Relaxed point defects in Ca2ZnO3 (Cmc21)

Each is one defect in a periodic cell, named by the atoms that it adds and removes. Nearby atoms may have rearranged, and its site needn't be the most stable one. Unless it was free, the lattice is the bulk crystal's, which may come from another functional.

One O vacancy (Ca24O35Zn12, charge +2), loosely relaxed in r2SCAN:
71
Lattice="0 0 -9.6615 5.6223 9.7257 0 5.6223 -9.7257 0" pbc="T T T"
Ca 3.869 4.396 -9.658
Ca 7.379 4.4 -9.658
Zn 5.62 -5.164 -9.626
O 3.827 -4.334 -9.63
O 7.418 -4.344 -9.63
O 1.719 -1.046 -9.618
O 9.527 -1.044 -9.618
Ca 1.81 1.188 -9.649
Ca 9.434 1.188 -9.649
O 3.867 2.07 -9.615
O 7.378 2.074 -9.616
O 5.625 -0.852 -9.404
O 5.623 5.685 -9.399
O 5.621 -5.754 -7.671
Zn 5.623 -1.071 -7.381
Zn 5.624 5.461 -7.376
Ca 3.807 -4.409 -7.255
Ca 7.44 -4.415 -7.254
O 1.684 1.194 -7.254
O 9.559 1.194 -7.254
O 3.89 -2.126 -7.196
O 7.353 -2.131 -7.196
Ca 1.804 -1.15 -7.238
Ca 9.438 -1.15 -7.239
Ca 3.843 2.101 -7.235
Ca 7.402 2.103 -7.235
O 3.905 4.39 -7.198
O 7.345 4.393 -7.198
Zn 5.622 -7.557 -6.996
O 5.623 0.838 -7
O 5.621 7.361 -6.997
Zn 5.624 1.031 -4.975
Zn 5.622 7.544 -4.976
O 5.621 -7.324 -4.793
Zn 5.624 -5.399 -4.84
O 3.954 -4.466 -4.804
O 7.295 -4.468 -4.803
Ca 3.831 -2.123 -4.825
Ca 7.412 -2.125 -4.825
O 1.74 -1.137 -4.787
O 9.503 -1.14 -4.787
Ca 1.863 1.118 -4.812
Ca 9.38 1.115 -4.813
O 3.903 2.094 -4.784
O 7.343 2.097 -4.784
Ca 3.836 4.393 -4.826
Ca 7.412 4.396 -4.825
O 5.622 -0.87 -4.587
O 5.623 5.648 -4.581
Zn 5.621 -7.565 -2.639
Zn 5.622 -1.074 -2.562
Zn 5.624 5.461 -2.559
Ca 3.823 -4.43 -2.359
Ca 7.425 -4.434 -2.358
O 3.895 -2.139 -2.378
O 7.347 -2.143 -2.378
Ca 1.807 -1.158 -2.416
Ca 9.435 -1.159 -2.417
O 1.691 1.184 -2.366
O 9.554 1.183 -2.365
Ca 3.844 2.096 -2.415
Ca 7.402 2.099 -2.416
O 3.902 4.391 -2.37
O 7.347 4.393 -2.37
O 5.624 0.831 -2.16
O 5.621 7.357 -2.15
O 5.622 -5.789 -1.883
Zn 5.624 1.039 -0.14
Zn 5.622 7.578 -0.136
Ca 7.444 -2.052 0
Ca 3.803 -2.045 -0.001

One O vacancy (Ca24O35Zn12, charge +1, atomic moments summing to 0.4 μB), loosely relaxed in r2SCAN:
71
Lattice="0 0 -9.6615 5.6223 9.7257 0 5.6223 -9.7257 0" pbc="T T T"
Ca 3.816 -2.072 -9.659
Ca 7.428 -2.076 -9.659
Ca 3.84 4.402 -9.656
Ca 7.408 4.405 -9.656
Zn 5.623 -5.44 -9.631
O 3.877 -4.374 -9.631
O 7.371 -4.378 -9.631
O 1.721 -1.086 -9.618
O 9.522 -1.086 -9.618
Ca 1.812 1.174 -9.646
Ca 9.433 1.174 -9.647
O 3.881 2.091 -9.616
O 7.364 2.093 -9.616
O 5.623 -0.851 -9.406
O 5.623 5.661 -9.403
O 5.622 -5.669 -7.468
Zn 5.622 -1.054 -7.382
Zn 5.623 5.453 -7.378
Ca 3.808 -4.388 -7.259
Ca 7.439 -4.392 -7.258
O 3.894 -2.103 -7.195
O 7.35 -2.106 -7.195
Ca 1.805 -1.147 -7.244
Ca 9.438 -1.148 -7.245
O 1.7 1.174 -7.232
O 9.545 1.174 -7.232
Ca 3.832 2.099 -7.242
Ca 7.413 2.101 -7.242
O 3.905 4.39 -7.195
O 7.344 4.393 -7.195
Zn 5.622 -7.548 -7.069
O 5.623 0.852 -6.997
O 5.622 7.354 -6.995
Zn 5.623 1.044 -4.97
Zn 5.622 7.54 -4.972
Zn 5.623 -5.402 -4.857
O 5.622 -7.33 -4.798
O 3.938 -4.432 -4.805
O 7.309 -4.436 -4.805
Ca 3.829 -2.107 -4.824
Ca 7.415 -2.11 -4.824
O 1.735 -1.144 -4.785
O 9.508 -1.145 -4.785
Ca 1.844 1.125 -4.814
Ca 9.4 1.124 -4.814
O 3.899 2.095 -4.783
O 7.346 2.097 -4.783
Ca 3.83 4.391 -4.823
Ca 7.418 4.393 -4.823
O 5.623 -0.858 -4.582
O 5.623 5.641 -4.58
Zn 5.622 -7.546 -2.587
Zn 5.622 -1.055 -2.554
Zn 5.623 5.451 -2.555
Ca 3.823 -4.403 -2.364
Ca 7.425 -4.406 -2.363
O 3.896 -2.111 -2.374
O 7.347 -2.114 -2.374
Ca 1.805 -1.151 -2.409
Ca 9.438 -1.151 -2.41
O 1.7 1.171 -2.382
O 9.544 1.171 -2.382
Ca 3.832 2.098 -2.409
Ca 7.414 2.1 -2.409
O 3.901 4.391 -2.369
O 7.348 4.393 -2.369
O 5.623 0.849 -2.161
O 5.622 7.35 -2.157
O 5.622 -5.694 -2.083
Zn 5.623 1.045 -0.137
Zn 5.621 7.557 -0.136

One Ca vacancy (Ca23O36Zn12, charge -2), loosely relaxed in r2SCAN:
71
Lattice="0 0 -9.6615 5.6223 9.7257 0 5.6223 -9.7257 0" pbc="T T T"
Ca 3.853 -2.079 -9.657
Ca 3.756 4.404 -9.659
O 3.854 -4.362 -9.621
O 7.291 -4.335 -9.617
O 1.746 -1.42 -9.608
O 9.527 -1.214 -9.615
O 7.492 2.061 -9.63
O 4.212 2.253 -9.604
O 5.614 -7.272 -9.465
O 5.662 -0.826 -9.392
O 5.576 5.572 -9.404
Zn 5.747 -7.546 -7.532
Ca 1.767 -1.046 -7.368
Zn 5.621 -1.031 -7.365
Ca 3.746 2.041 -7.394
Zn 5.586 5.407 -7.381
Ca 3.787 -4.363 -7.253
Ca 7.459 2.054 -7.262
Ca 7.372 -4.395 -7.242
O 3.888 -2.059 -7.196
O 7.355 -2.092 -7.194
Ca 9.473 -1.179 -7.238
O 9.551 1.097 -7.21
O 3.832 4.382 -7.189
O 7.334 4.357 -7.202
O 5.57 -5.631 -6.994
O 5.615 0.874 -6.986
O 1.707 1.168 -7.017
O 5.657 7.314 -6.986
Zn 5.583 -5.441 -4.974
Zn 5.606 1.089 -4.961
Zn 5.672 7.52 -4.958
O 3.847 -4.359 -4.792
O 7.319 -4.372 -4.79
Ca 3.774 -2.053 -4.829
Ca 7.42 -2.086 -4.835
O 9.52 -1.171 -4.791
Ca 9.514 1.144 -4.845
Ca 1.81 1.157 -4.762
O 7.401 2.079 -4.791
Ca 3.777 4.327 -4.823
Ca 7.399 4.369 -4.838
O 1.713 -1.157 -4.73
O 3.921 2.088 -4.715
O 5.623 -0.845 -4.612
O 5.581 5.589 -4.61
O 5.615 -7.298 -4.519
Zn 5.618 -1.041 -2.585
Zn 5.582 5.407 -2.578
Zn 5.688 -7.53 -2.457
O 1.726 1.159 -2.468
Ca 7.379 -4.38 -2.423
Ca 3.769 -4.348 -2.414
O 3.9 -2.061 -2.372
O 7.35 -2.085 -2.382
Ca 9.459 -1.168 -2.429
O 9.543 1.103 -2.377
Ca 7.47 2.071 -2.412
O 3.837 4.399 -2.372
O 7.321 4.369 -2.381
Ca 1.78 -1.05 -2.257
O 5.563 -5.581 -2.198
O 5.657 0.848 -2.187
Ca 3.756 2.05 -2.23
O 5.621 7.309 -2.207
Zn 5.589 -5.416 -0.157
Zn 5.62 7.465 -0.154
Zn 5.734 1.064 -0.145
Ca 7.429 -2.079 -0.002
Ca 9.591 1.1 -0.006
Ca 7.395 4.364 -0.001

One Ca vacancy (Ca23O36Zn12, charge -1, atomic moments summing to 0.9 μB), loosely relaxed in r2SCAN:
71
Lattice="0 0 -9.6615 5.6223 9.7257 0 5.6223 -9.7257 0" pbc="T T T"
O 3.834 -4.368 -9.617
O 7.275 -4.333 -9.615
O 1.742 -1.391 -9.609
O 9.526 -1.21 -9.619
O 7.506 2.033 -9.633
O 4.23 2.266 -9.61
O 5.621 -7.217 -9.421
O 5.655 -0.828 -9.39
O 5.578 5.587 -9.402
Zn 5.738 -7.563 -7.491
Ca 1.775 -1.048 -7.363
Zn 5.617 -1.042 -7.363
Ca 3.764 2.053 -7.398
Zn 5.584 5.408 -7.379
Ca 3.761 -4.368 -7.253
Ca 7.458 2.049 -7.263
Ca 7.372 -4.393 -7.241
O 3.888 -2.077 -7.199
O 7.357 -2.096 -7.199
Ca 9.481 -1.186 -7.24
O 9.59 1.117 -7.225
O 7.326 4.345 -7.203
O 3.822 4.393 -7.194
O 5.556 -5.672 -6.986
O 5.617 0.865 -6.988
O 1.699 1.188 -7.023
O 5.664 7.315 -6.985
Zn 5.58 -5.427 -4.957
Zn 5.614 1.085 -4.962
Zn 5.678 7.522 -4.958
O 3.857 -4.385 -4.798
O 7.296 -4.379 -4.799
Ca 3.776 -2.064 -4.83
Ca 7.413 -2.083 -4.84
O 9.519 -1.171 -4.795
Ca 1.841 1.148 -4.766
Ca 9.522 1.127 -4.842
O 7.419 2.054 -4.796
Ca 3.778 4.331 -4.827
Ca 7.385 4.351 -4.839
O 1.72 -1.148 -4.732
O 3.932 2.091 -4.717
O 5.617 -0.845 -4.611
O 5.582 5.593 -4.611
O 5.635 -7.288 -4.51
Zn 5.616 -1.051 -2.585
Zn 5.582 5.406 -2.581
Zn 5.692 -7.531 -2.465
O 1.716 1.181 -2.471
Ca 3.746 -4.352 -2.416
Ca 7.373 -4.381 -2.425
O 3.898 -2.073 -2.376
O 7.352 -2.09 -2.387
Ca 9.465 -1.171 -2.432
O 9.574 1.123 -2.375
Ca 7.466 2.064 -2.417
O 3.826 4.413 -2.377
O 7.315 4.357 -2.382
Ca 1.784 -1.047 -2.263
O 5.549 -5.605 -2.182
O 5.654 0.838 -2.182
Ca 3.769 2.067 -2.235
O 5.629 7.309 -2.205
Zn 5.57 -5.35 -0.156
Zn 5.627 7.476 -0.154
Zn 5.733 1.056 -0.142
Ca 3.843 -2.071 0.001
Ca 7.425 -2.07 -0.006
Ca 9.589 1.08 -0.015
Ca 7.369 4.342 -0.002
Ca 3.759 4.419 -0.002

One Zn vacancy (Ca24O36Zn11, charge -2), loosely relaxed in r2SCAN:
71
Lattice="0 0 -9.6615 5.6223 9.7257 0 5.6223 -9.7257 0" pbc="T T T"
Ca 3.821 4.387 -9.66
Ca 7.422 4.388 -9.66
O 3.869 -4.371 -9.626
O 7.375 -4.369 -9.626
O 1.725 -1.165 -9.614
O 9.524 -1.172 -9.615
O 3.917 2.111 -9.616
O 7.33 2.112 -9.617
Ca 1.769 1.174 -9.512
Ca 9.473 1.164 -9.51
O 5.621 -0.847 -9.427
O 5.622 5.633 -9.428
Zn 5.624 -1.072 -7.39
Zn 5.624 5.428 -7.39
Ca 3.815 -4.401 -7.248
Ca 7.429 -4.404 -7.248
O 3.917 -2.113 -7.204
O 7.327 -2.118 -7.204
Ca 1.823 -1.203 -7.234
Ca 9.418 -1.199 -7.236
O 2.016 0.974 -7.2
O 9.234 0.975 -7.198
Ca 3.885 2.093 -7.235
Ca 7.363 2.087 -7.235
O 3.92 4.392 -7.198
O 7.326 4.388 -7.198
O 5.622 -5.486 -7.043
O 5.622 0.801 -6.957
O 5.621 7.31 -6.978
Zn 5.623 -5.486 -5.07
Zn 5.623 7.54 -4.957
Zn 5.623 1.051 -4.94
Ca 1.755 1.19 -4.908
Ca 9.489 1.186 -4.907
O 3.857 -4.369 -4.784
O 7.389 -4.369 -4.784
Ca 3.813 -2.087 -4.834
Ca 7.43 -2.086 -4.834
O 9.524 -1.15 -4.768
O 1.721 -1.148 -4.767
O 3.906 2.108 -4.763
O 7.34 2.109 -4.764
Ca 3.826 4.387 -4.83
Ca 7.42 4.389 -4.83
O 5.621 -0.861 -4.569
O 5.623 5.631 -4.571
O 5.622 -7.302 -4.427
Zn 5.622 -1.051 -2.551
Zn 5.623 5.444 -2.549
Zn 5.623 -7.485 -2.361
Ca 3.803 -4.367 -2.428
Ca 7.44 -4.37 -2.428
O 3.891 -2.073 -2.365
O 7.353 -2.075 -2.365
Ca 1.799 -1.102 -2.402
Ca 9.445 -1.103 -2.403
O 1.775 1.13 -2.362
O 9.472 1.13 -2.36
Ca 3.796 2.084 -2.399
Ca 7.449 2.082 -2.4
O 3.909 4.388 -2.362
O 7.337 4.386 -2.362
O 5.621 -5.485 -2.202
O 5.622 0.853 -2.178
O 5.623 7.35 -2.178
O 5.62 -7.353 -0.204
Zn 5.624 1.059 -0.155
Zn 5.622 -5.431 -0.119
Zn 5.626 7.54 -0.15
Ca 3.816 -2.089 0
Ca 7.429 -2.085 0.001

One Zn vacancy (Ca24O36Zn11, charge -1, atomic moments summing to 0.9 μB), loosely relaxed in r2SCAN:
71
Lattice="0 0 -9.6615 5.6223 9.7257 0 5.6223 -9.7257 0" pbc="T T T"
Ca 3.814 -2.088 -9.654
Ca 7.429 -2.092 -9.654
Ca 3.827 4.388 -9.655
Ca 7.42 4.384 -9.654
O 3.896 -4.393 -9.623
O 7.348 -4.397 -9.623
O 1.722 -1.155 -9.622
O 9.52 -1.156 -9.622
O 3.909 2.109 -9.623
O 7.336 2.105 -9.623
Ca 1.784 1.163 -9.504
Ca 9.462 1.162 -9.505
O 5.623 -0.85 -9.426
O 5.625 5.634 -9.427
Zn 5.621 -1.083 -7.39
Zn 5.624 5.438 -7.39
Ca 3.831 -4.432 -7.236
Ca 7.414 -4.433 -7.235
O 3.921 -2.146 -7.204
O 7.321 -2.147 -7.205
Ca 1.831 -1.202 -7.239
Ca 9.413 -1.209 -7.24
O 2 0.988 -7.209
O 9.245 0.982 -7.21
Ca 3.89 2.087 -7.238
Ca 7.359 2.087 -7.238
O 3.912 4.397 -7.2
O 7.334 4.396 -7.199
O 5.624 0.79 -6.955
O 5.624 7.319 -6.979
O 5.621 -5.596 -6.946
Zn 5.62 -5.439 -4.984
Zn 5.622 7.544 -4.962
Zn 5.623 1.049 -4.939
Ca 1.769 1.185 -4.928
Ca 9.477 1.182 -4.928
O 3.87 -4.376 -4.772
O 7.373 -4.381 -4.773
Ca 3.813 -2.08 -4.836
Ca 7.43 -2.084 -4.835
O 1.72 -1.133 -4.771
O 9.522 -1.136 -4.771
O 3.9 2.109 -4.767
O 7.347 2.106 -4.766
Ca 3.835 4.392 -4.832
Ca 7.412 4.389 -4.832
O 5.623 -0.861 -4.564
O 5.624 5.638 -4.569
O 5.622 -7.278 -4.37
Zn 5.621 -1.049 -2.548
Zn 5.623 5.452 -2.548
Zn 5.621 -7.478 -2.352
Ca 3.781 -4.354 -2.426
Ca 7.463 -4.355 -2.425
O 3.886 -2.075 -2.36
O 7.355 -2.077 -2.36
Ca 1.796 -1.097 -2.408
Ca 9.447 -1.103 -2.408
O 1.73 1.164 -2.373
O 9.515 1.159 -2.372
Ca 3.8 2.087 -2.405
Ca 7.448 2.087 -2.405
O 3.907 4.391 -2.361
O 7.339 4.391 -2.36
O 5.621 -5.505 -2.263
O 5.623 0.857 -2.18
O 5.623 7.357 -2.178
O 5.623 -7.326 -0.292
Zn 5.621 -5.387 -0.164
Zn 5.622 1.055 -0.159
Zn 5.622 7.54 -0.15

One interstitial O atom (Ca24O37Zn12, charge -2), loosely relaxed in r2SCAN:
73
Lattice="0 0 -9.6615 5.6223 9.7257 0 5.6223 -9.7257 0" pbc="T T T"
O 3.884 -4.408 -9.626
O 7.363 -4.409 -9.626
O 1.746 -1.137 -9.61
O 9.503 -1.136 -9.61
Ca 1.821 1.147 -9.642
Ca 9.426 1.148 -9.643
O 3.913 2.13 -9.565
O 7.334 2.129 -9.565
Ca 3.846 4.405 -9.647
Ca 7.401 4.404 -9.646
O 5.624 -0.842 -9.475
O 5.624 -7.356 -9.378
O 5.624 5.638 -9.315
Zn 5.623 -1.049 -7.459
Zn 5.624 -7.552 -7.354
Ca 3.822 -4.407 -7.262
Ca 7.426 -4.406 -7.263
O 3.97 -2.154 -7.269
O 7.276 -2.154 -7.27
Zn 5.623 5.504 -7.309
Ca 1.876 -1.164 -7.234
Ca 9.37 -1.167 -7.235
O 1.728 1.144 -7.177
O 9.519 1.142 -7.177
Ca 3.8 2.099 -7.183
Ca 7.448 2.101 -7.183
O 3.901 4.404 -7.173
O 7.346 4.405 -7.173
O 5.625 -5.625 -7.037
O 5.625 0.851 -7.022
O 5.624 7.421 -6.984
Zn 5.626 -5.431 -4.993
O 2.06 -1.274 -4.964
O 9.183 -1.271 -4.965
Zn 5.625 1.101 -4.978
Zn 5.622 7.773 -4.934
O 3.902 -4.434 -4.79
O 7.35 -4.435 -4.79
Ca 3.973 -2.159 -4.841
Ca 7.273 -2.16 -4.841
Ca 1.698 1.016 -4.766
Ca 9.55 1.017 -4.766
O 3.902 2.14 -4.782
O 7.347 2.139 -4.782
Ca 3.842 4.442 -4.825
Ca 7.41 4.442 -4.825
O 5.625 -7.277 -4.596
O 5.626 5.759 -4.606
O 5.623 -0.76 -4.543
O 5.623 9.475 -3.806
Zn 5.623 -7.619 -2.585
Zn 5.625 5.446 -2.591
Ca 1.686 -1.109 -2.538
Ca 9.561 -1.111 -2.539
Zn 5.621 -1.037 -2.533
Ca 3.829 -4.418 -2.413
Ca 7.42 -4.417 -2.413
O 3.912 -2.129 -2.382
O 7.332 -2.127 -2.382
Ca 3.849 2.118 -2.432
Ca 7.4 2.12 -2.432
O 3.912 4.402 -2.367
O 7.338 4.403 -2.367
O 1.822 1.255 -2.273
O 9.427 1.254 -2.273
O 5.624 -5.664 -2.154
O 5.624 0.866 -2.132
O 5.625 7.248 -2.025
Zn 5.623 -5.471 -0.15
Ca 3.811 -2.094 -0.055
Ca 7.438 -2.095 -0.054
Zn 5.623 1.084 -0.112
Zn 5.624 7.551 -0.075

One interstitial O atom (Ca24O37Zn12, charge -1, atomic moments summing to 0.9 μB), loosely relaxed in r2SCAN:
73
Lattice="0 0 -9.6615 5.6223 9.7257 0 5.6223 -9.7257 0" pbc="T T T"
Ca 3.842 4.402 -9.651
Ca 7.408 4.396 -9.651
O 3.886 -4.391 -9.623
O 7.36 -4.396 -9.624
O 1.733 -1.131 -9.624
O 9.511 -1.142 -9.626
Ca 1.818 1.163 -9.643
Ca 9.435 1.15 -9.645
O 3.911 2.121 -9.58
O 7.345 2.113 -9.582
O 5.621 -0.842 -9.452
O 5.623 -7.344 -9.387
O 5.628 5.636 -9.342
Zn 5.623 -7.54 -7.366
Zn 5.621 -1.046 -7.432
Ca 3.82 -4.39 -7.258
Ca 7.424 -4.398 -7.259
Ca 1.839 -1.166 -7.26
Ca 9.398 -1.175 -7.261
Zn 5.626 5.471 -7.33
O 3.934 -2.118 -7.237
O 7.302 -2.127 -7.241
O 1.721 1.135 -7.174
O 9.531 1.126 -7.176
Ca 3.807 2.097 -7.2
Ca 7.447 2.091 -7.202
O 3.897 4.397 -7.182
O 7.353 4.391 -7.182
O 5.62 -5.622 -7.026
O 5.625 0.855 -7.013
O 5.623 7.386 -6.998
Zn 5.621 -5.406 -4.99
Zn 5.624 1.083 -4.977
Zn 5.615 7.693 -4.959
O 1.883 -1.296 -4.912
O 9.346 -1.308 -4.918
O 3.898 -4.401 -4.788
O 7.348 -4.407 -4.788
Ca 3.897 -2.129 -4.837
Ca 7.336 -2.135 -4.839
Ca 1.73 1.079 -4.784
Ca 9.521 1.064 -4.789
O 3.892 2.113 -4.78
O 7.362 2.105 -4.781
Ca 3.831 4.422 -4.83
Ca 7.42 4.416 -4.829
O 5.621 -7.266 -4.587
O 5.619 -0.799 -4.568
O 5.628 5.708 -4.611
O 5.632 9.561 -3.747
Zn 5.63 -7.547 -2.57
Zn 5.623 -1.044 -2.55
Zn 5.631 5.416 -2.593
Ca 1.724 -1.12 -2.462
Ca 9.524 -1.133 -2.472
Ca 3.82 -4.398 -2.411
Ca 7.426 -4.405 -2.412
O 3.895 -2.103 -2.384
O 7.347 -2.109 -2.385
Ca 3.846 2.112 -2.422
Ca 7.415 2.101 -2.424
O 3.907 4.395 -2.371
O 7.348 4.384 -2.371
O 1.791 1.238 -2.294
O 9.473 1.224 -2.301
O 5.62 -5.632 -2.149
O 5.627 0.855 -2.148
O 5.629 7.251 -2.079
Zn 5.622 -5.45 -0.138
Zn 5.624 1.076 -0.123
Zn 5.624 7.534 -0.106
Ca 3.816 -2.087 -0.039
Ca 7.425 -2.089 -0.04

One interstitial Ca atom (Ca25O36Zn12, charge +2), loosely relaxed in r2SCAN:
73
Lattice="0 0 -9.6615 5.6223 9.7257 0 5.6223 -9.7257 0" pbc="T T T"
O 5.588 -7.4 -9.556
Zn 5.513 -5.411 -9.637
O 3.835 -4.277 -9.599
Ca 3.717 -1.957 -9.586
O 1.649 -0.986 -9.58
Ca 9.455 0.944 -9.616
O 7.416 1.976 -9.619
O 3.997 2.2 -9.584
Ca 1.931 1.258 -9.526
O 5.732 5.617 -9.5
O 5.57 -0.835 -9.359
Zn 5.67 5.428 -7.476
Zn 5.588 -7.551 -7.3
O 5.514 -5.568 -7.3
Ca 7.43 -4.422 -7.34
Ca 3.699 -4.277 -7.266
Ca 9.419 -1.402 -7.313
Zn 5.592 -1.035 -7.346
O 9.598 0.925 -7.27
O 7.265 -2.17 -7.217
O 3.797 -2.001 -7.153
Ca 1.732 -0.986 -7.193
O 1.791 1.33 -7.174
Ca 7.535 2.015 -7.247
Ca 3.939 2.196 -7.205
O 7.333 4.305 -7.234
O 3.922 4.489 -7.221
O 5.696 0.876 -6.957
O 5.716 7.295 -6.992
Zn 5.661 -5.336 -5.302
O 5.438 -7.283 -4.997
Ca 9.525 0.767 -4.975
Zn 5.639 1.049 -4.966
Zn 5.675 7.538 -4.967
Ca 7.284 4.37 -4.919
O 3.865 -4.464 -4.765
O 7.306 -4.468 -4.847
Ca 7.31 -2.18 -4.85
Ca 3.713 -2.024 -4.815
O 9.447 -1.414 -4.792
O 1.643 -0.947 -4.768
Ca 1.794 1.362 -4.789
O 3.986 2.199 -4.768
Ca 3.834 4.501 -4.832
O 7.577 2.042 -4.733
O 5.566 -0.851 -4.594
O 5.657 5.67 -4.511
Ca 3.893 -6.529 -3.6
Zn 5.57 -1.068 -2.574
Zn 5.661 5.44 -2.516
Ca 7.301 -4.504 -2.42
O 7.24 -2.191 -2.393
Ca 9.407 -1.326 -2.417
Ca 1.734 -0.954 -2.393
O 9.607 1.122 -2.424
Ca 3.884 2.19 -2.402
O 7.489 4.243 -2.43
O 3.879 4.481 -2.375
O 3.779 -1.924 -2.349
O 1.788 1.334 -2.34
Ca 7.354 1.895 -2.344
O 5.371 -5.679 -2.181
Ca 3.723 -4.101 -2.242
O 5.704 7.35 -2.171
O 5.548 0.803 -2.135
Zn 5.721 -7.611 -1.919
Zn 5.679 7.538 -0.157
Zn 5.614 1.045 -0.091
O 7.287 -4.462 -0.019
Ca 7.291 -2.15 -0.033
O 9.448 -1.335 0.001
Ca 7.459 4.272 -0.013
Ca 3.847 4.477 -0.027

One interstitial Zn atom (Ca24O36Zn13, charge +2), loosely relaxed in r2SCAN:
73
Lattice="0 0 -9.6615 5.6223 9.7257 0 5.6223 -9.7257 0" pbc="T T T"
O 5.71 -7.401 -9.559
Zn 5.588 -5.407 -9.613
O 3.802 -4.47 -9.568
Ca 3.836 -2.14 -9.591
O 1.771 -1.193 -9.58
Ca 9.407 1.181 -9.621
O 7.313 2.032 -9.63
O 3.909 2.175 -9.595
Ca 7.288 4.321 -9.643
Ca 1.945 1.054 -9.527
O 5.565 -0.839 -9.384
O 5.565 5.659 -9.425
Zn 5.594 -1.054 -7.363
Zn 5.582 5.444 -7.397
Zn 5.653 -7.583 -7.342
O 5.652 -5.594 -7.296
Ca 3.709 -4.489 -7.259
Ca 7.452 -4.243 -7.343
Ca 9.513 -1.188 -7.321
O 9.517 1.144 -7.297
Ca 7.345 2.02 -7.26
O 7.385 -1.992 -7.229
Ca 1.859 -1.177 -7.182
O 1.739 1.135 -7.174
Ca 3.805 2.178 -7.204
O 7.255 4.312 -7.197
O 3.839 4.464 -7.208
O 3.924 -2.231 -7.139
O 5.525 0.841 -6.975
O 5.68 7.33 -6.985
Zn 5.809 -5.378 -5.323
O 5.548 -7.308 -4.961
Zn 5.528 1.032 -4.965
Ca 9.391 1.003 -5.001
Zn 5.668 7.533 -4.964
O 7.303 -4.303 -4.854
Ca 7.416 -2.018 -4.858
Ca 3.841 -2.228 -4.786
O 1.795 -1.167 -4.755
O 9.545 -1.182 -4.796
Ca 1.782 1.138 -4.779
O 7.342 2.003 -4.789
O 3.852 2.156 -4.765
Ca 7.291 4.297 -4.833
Ca 3.771 4.46 -4.834
O 3.91 -4.785 -4.631
O 5.546 -0.879 -4.596
O 5.6 5.642 -4.569
Zn 4.424 -6.507 -3.591
Zn 5.604 -1.044 -2.573
Zn 5.567 5.461 -2.554
O 9.595 1.472 -2.54
Ca 7.309 -4.321 -2.428
O 7.381 -2.016 -2.404
Ca 1.845 -1.147 -2.385
Ca 9.497 -1.095 -2.441
Ca 7.334 2.05 -2.416
Ca 3.817 2.176 -2.404
O 7.272 4.34 -2.361
O 3.794 4.479 -2.384
O 3.912 -2.121 -2.341
O 1.779 1.135 -2.331
O 5.492 -5.669 -2.186
Ca 3.659 -4.303 -2.212
O 5.542 0.84 -2.171
O 5.644 7.369 -2.182
Zn 5.839 -7.615 -1.89
Zn 5.651 7.55 -0.159
Zn 5.551 1.047 -0.14
O 7.255 -4.307 -0.021
Ca 7.406 -1.991 -0.047
O 9.54 -1.08 -0.025
Ca 3.749 4.454 -0.028

One interstitial Zn atom (Ca24O36Zn13, charge +1, atomic moments summing to 0.6 μB), loosely relaxed in r2SCAN:
73
Lattice="0 0 -9.6615 5.6223 9.7257 0 5.6223 -9.7257 0" pbc="T T T"
O 5.609 -7.395 -9.562
Zn 5.544 -5.405 -9.61
O 3.836 -4.34 -9.615
Ca 3.735 -2.024 -9.624
O 9.445 -1.28 -9.626
O 1.667 -1.045 -9.588
Ca 9.424 0.996 -9.6
O 7.399 2.017 -9.614
O 3.974 2.173 -9.606
Ca 7.393 4.307 -9.636
Ca 1.924 1.204 -9.543
O 5.56 -0.845 -9.416
O 5.671 5.647 -9.404
Zn 5.568 -1.048 -7.392
Zn 5.668 5.427 -7.384
Zn 5.589 -7.548 -7.289
O 5.569 -5.56 -7.309
Ca 7.471 -4.38 -7.335
Ca 3.708 -4.308 -7.263
Ca 9.413 -1.296 -7.27
O 7.275 -2.129 -7.225
O 3.804 -2.036 -7.188
Ca 1.737 -1.044 -7.202
O 9.553 1.024 -7.237
O 1.752 1.268 -7.183
Ca 7.436 2.022 -7.241
Ca 3.878 2.17 -7.215
O 7.342 4.313 -7.181
O 3.916 4.451 -7.212
O 5.602 0.843 -7.004
O 5.663 7.321 -6.984
Zn 5.692 -5.268 -5.315
O 5.52 -7.258 -4.977
Zn 5.584 1.027 -4.976
Zn 5.64 7.519 -4.962
O 7.358 -4.422 -4.866
Ca 9.42 0.934 -4.898
O 3.953 -4.368 -4.816
Ca 3.726 -2.053 -4.818
Ca 7.324 -2.129 -4.847
O 9.452 -1.307 -4.79
O 1.654 -1.017 -4.763
Ca 1.781 1.276 -4.774
O 7.352 1.954 -4.814
O 3.905 2.153 -4.777
Ca 7.45 4.281 -4.8
Ca 3.869 4.456 -4.837
O 5.543 -0.87 -4.589
O 5.715 5.624 -4.576
Zn 4.352 -6.481 -3.614
Zn 5.579 -1.038 -2.566
Zn 5.635 5.452 -2.553
Ca 7.334 -4.46 -2.436
O 7.261 -2.167 -2.394
O 3.807 -2.001 -2.352
Ca 9.399 -1.272 -2.415
Ca 1.742 -1.034 -2.393
O 9.658 1.039 -2.367
Ca 7.502 2.057 -2.426
Ca 3.912 2.163 -2.408
O 3.86 4.464 -2.391
Ca 3.68 -4.239 -2.291
O 1.804 1.264 -2.33
O 7.289 4.365 -2.312
O 5.475 -5.691 -2.215
O 5.664 0.856 -2.174
O 5.649 7.35 -2.164
Zn 5.717 -7.676 -1.912
Zn 5.638 1.051 -0.145
Zn 5.636 7.539 -0.143
O 7.305 -4.437 -0.019
Ca 7.316 -2.126 -0.036
Ca 3.849 4.455 -0.031
